Relaxed point defects in IrSiSe3 (R-3)

Each is one defect in a periodic cell, named by the atoms that it adds and removes. Nearby atoms may have rearranged, and its site needn't be the most stable one. Unless it was free, the lattice is the bulk crystal's, which may come from another functional.

Ir in place of one Se atom (Ir11Se29Si10, charge -3), loosely relaxed in r2SCAN+rVV10:
50
Lattice="0 -7.2124 -6.3277 9.3692 -5.4093 0 -3.1231 -9.0156 6.3277" pbc="T T T"
Ir 3.081 -8.981 -6.183
Ir 6.183 -10.778 -6.066
Si -0.186 -6.959 -4.917
Se 1.908 -10.707 -4.751
Se 5.334 -12.664 -4.662
Se 2.22 -7.182 -4.653
Se 5.037 -9.159 -4.586
Ir 8.03 -10.627 -4.154
Si 6.552 -10.861 -2.011
Se 3.935 -10.888 -1.674
Se 0.769 -5.396 -1.672
Se 7.487 -13.106 -1.648
Se 1.132 -8.917 -1.629
Se 7.47 -8.561 -1.632
Se 4.297 -7.314 -1.599
Se 7.073 -16.37 -1.499
Se 4.271 -14.348 -1.537
Se 1.1 -12.851 -1.525
Se 4.271 -18.245 -1.255
Se -2.03 -14.229 -1.341
Si 3.085 -5.361 -1.173
Si -0.032 -10.875 -1.13
Si 3.124 -16.261 -0.916
Ir 3.148 -9.045 -0.155
Ir 3.152 -12.637 -0.069
Ir 0.03 -7.257 -0.123
Ir 0.01 -3.541 -0.09
Ir 6.271 -14.521 -0.017
Ir 6.256 -7.129 -0.006
Ir -0.014 -14.415 0.139
Ir 6.214 -18.099 0.299
Si 6.34 -10.83 0.346
Si 0.027 -10.849 1.114
Si 3.106 -5.408 1.079
Si 3.125 -16.209 1.323
Se 5.244 -12.655 1.305
Se 5.214 -9.006 1.256
Se -0.938 -5.411 1.298
Se 2.335 -10.803 1.451
Se -1.088 -8.854 1.501
Se 2.023 -7.396 1.462
Se 8.238 -7.395 1.527
Se 2.023 -14.203 1.621
Se 5.402 -16.178 1.7
Se -1.113 -12.798 1.723
Se 3.969 -14.257 4.936
Se 1.114 -12.392 4.886
Se -1.975 -10.833 4.86
Se 0.851 -9.017 4.935
Si 6.204 -14.356 5.5

Si in place of one Ir atom (Ir9Se30Si11, charge +1), loosely relaxed in r2SCAN+rVV10:
50
Lattice="0 -7.2124 -6.3277 9.3692 -5.4093 0 -3.1231 -9.0156 6.3277" pbc="T T T"
Ir 3.132 -9.017 -6.306
Si 0.008 -7.212 -5.207
Se 5.418 -12.61 -4.774
Se 1.96 -10.642 -4.773
Se 8.216 -10.646 -4.778
Se 5.126 -9.196 -4.766
Se 2.289 -7.202 -4.779
Se 7.079 -16.243 -1.551
Se 4.262 -14.24 -1.552
Se 7.391 -12.765 -1.563
Se 1.103 -8.849 -1.555
Se 7.379 -8.825 -1.563
Se 4.279 -7.388 -1.557
Se 1.157 -12.803 -1.544
Se 3.94 -10.823 -1.538
Se 0.862 -5.436 -1.543
Si 3.129 -16.239 -1.111
Si -0.02 -10.845 -1.112
Si 6.23 -10.792 -1.131
Si 3.152 -5.415 -1.113
Ir 6.246 -18.027 0.012
Ir 0.002 -14.428 -0.004
Ir 6.272 -14.41 -0.013
Ir 3.126 -12.621 0.017
Ir 3.09 -9.001 -0.016
Si -0.004 -7.21 -0.01
Ir 6.25 -7.212 0.015
Ir -0.005 -3.637 -0.016
Si 3.132 -16.216 1.123
Si 0.011 -10.832 1.129
Si 6.21 -10.816 1.111
Si 3.131 -5.384 1.128
Se 5.425 -16.204 1.537
Se 2.284 -10.803 1.548
Se -1.127 -8.844 1.548
Se 5.07 -8.833 1.547
Se 1.981 -7.365 1.543
Se 8.24 -7.411 1.548
Se -0.866 -5.413 1.524
Se 1.973 -14.248 1.562
Se -1.138 -12.81 1.554
Se 5.115 -12.808 1.553
Se 3.962 -14.442 4.787
Se 1.137 -12.432 4.777
Se -1.962 -11.005 4.786
Se 4.279 -10.999 4.774
Se 0.843 -9.031 4.796
Se -1.992 -7.041 4.781
Si 6.243 -14.439 5.215
Ir 3.12 -12.626 6.319

Se in place of one Ir atom (Ir9Se31Si10, charge +1), loosely relaxed in r2SCAN+rVV10:
50
Lattice="0 -7.2124 -6.3277 9.3692 -5.4093 0 -3.1231 -9.0156 6.3277" pbc="T T T"
Ir 6.254 -10.821 -6.31
Ir 3.143 -9.022 -6.292
Si 0.019 -7.206 -5.201
Se 8.252 -14.615 -4.766
Se 1.962 -10.64 -4.761
Se 8.237 -10.639 -4.769
Se 2.297 -7.204 -4.773
Se 5.426 -12.605 -4.743
Se 5.132 -9.192 -4.748
Se 7.289 -12.778 -1.711
Se 7.077 -16.253 -1.576
Se 4.233 -14.249 -1.58
Se 1.145 -12.812 -1.556
Se 1.166 -8.913 -1.649
Se 7.38 -8.807 -1.555
Se 0.907 -5.337 -1.623
Se 3.943 -10.814 -1.536
Se 4.29 -7.379 -1.536
Si 3.125 -16.253 -1.118
Si -0.024 -10.847 -1.122
Si 6.233 -10.787 -1.142
Si 3.164 -5.41 -1.08
Ir 6.258 -14.417 -0.059
Ir 6.254 -18.023 0.004
Ir 0.008 -14.439 -0.012
Ir 3.112 -12.627 0
Ir 3.091 -9.001 -0.012
Se -0.024 -7.197 -0.029
Ir 6.262 -7.205 0.039
Ir -0.007 -3.617 -0.005
Si 3.132 -16.216 1.117
Si 0.002 -10.834 1.118
Si 6.212 -10.817 1.098
Si 3.125 -5.395 1.164
Se 5.426 -16.192 1.513
Se -1.127 -12.821 1.54
Se 5.109 -12.814 1.521
Se 2.278 -10.808 1.539
Se 5.063 -8.845 1.542
Se 1.974 -14.25 1.557
Se -1.219 -8.935 1.636
Se 2.055 -7.383 1.638
Se -0.917 -5.304 1.642
Se 3.965 -14.438 4.804
Se 1.157 -12.438 4.799
Se -1.954 -11.003 4.801
Se 4.281 -11.009 4.771
Se 0.841 -9.052 4.792
Se -1.992 -7.046 4.783
Si 6.247 -14.439 5.22

Se in place of one Si atom (Ir10Se31Si9, charge -2), loosely relaxed in r2SCAN+rVV10:
50
Lattice="0 -7.2124 -6.3277 9.3692 -5.4093 0 -3.1231 -9.0156 6.3277" pbc="T T T"
Ir 6.199 -10.783 -6.318
Se 5.372 -12.598 -4.788
Se 1.928 -10.598 -4.81
Se 8.036 -10.349 -4.755
Se 5.123 -9.173 -4.804
Se 2.661 -7.103 -4.803
Se 0.198 -7.61 -4.588
Se 1.17 -12.725 -1.673
Se 7.103 -16.247 -1.595
Se 4.269 -14.24 -1.602
Se 7.402 -12.785 -1.629
Se 3.96 -10.812 -1.634
Se 1.129 -8.823 -1.646
Se 7.329 -8.829 -1.576
Se 4.248 -7.343 -1.636
Se 0.841 -5.415 -1.619
Se -2.07 -14.39 -1.316
Si 0.003 -10.797 -1.213
Si 6.232 -10.824 -1.206
Si 3.097 -5.406 -1.169
Si 3.145 -16.218 -1.124
Ir 6.255 -14.41 -0.058
Ir 3.144 -12.594 -0.063
Ir 3.09 -9.007 -0.096
Ir 0.005 -7.223 -0.067
Ir 0.047 -18.003 0.008
Ir 6.231 -17.965 0.046
Ir 0.091 -14.356 -0.027
Ir 6.159 -7.265 0.023
Ir -0.055 -3.656 -0.016
Si 0 -10.813 1.03
Si 6.224 -10.826 1.042
Si 3.165 -16.21 1.117
Si 3.104 -5.364 1.077
Se 5.437 -16.146 1.531
Se 2.063 -14.2 1.523
Se -1.121 -12.781 1.537
Se 5.112 -12.795 1.5
Se 2.276 -10.791 1.471
Se 5.008 -8.901 1.509
Se -1.133 -8.843 1.493
Se 7.973 -7.706 1.543
Se 1.99 -7.378 1.484
Se -0.873 -5.471 1.496
Se 1.08 -12.477 4.686
Se 4.271 -10.979 4.78
Se 0.881 -9 4.77
Se -2.043 -10.918 4.905
Se 4.108 -14.456 5.02
Si 6.269 -14.505 5.793
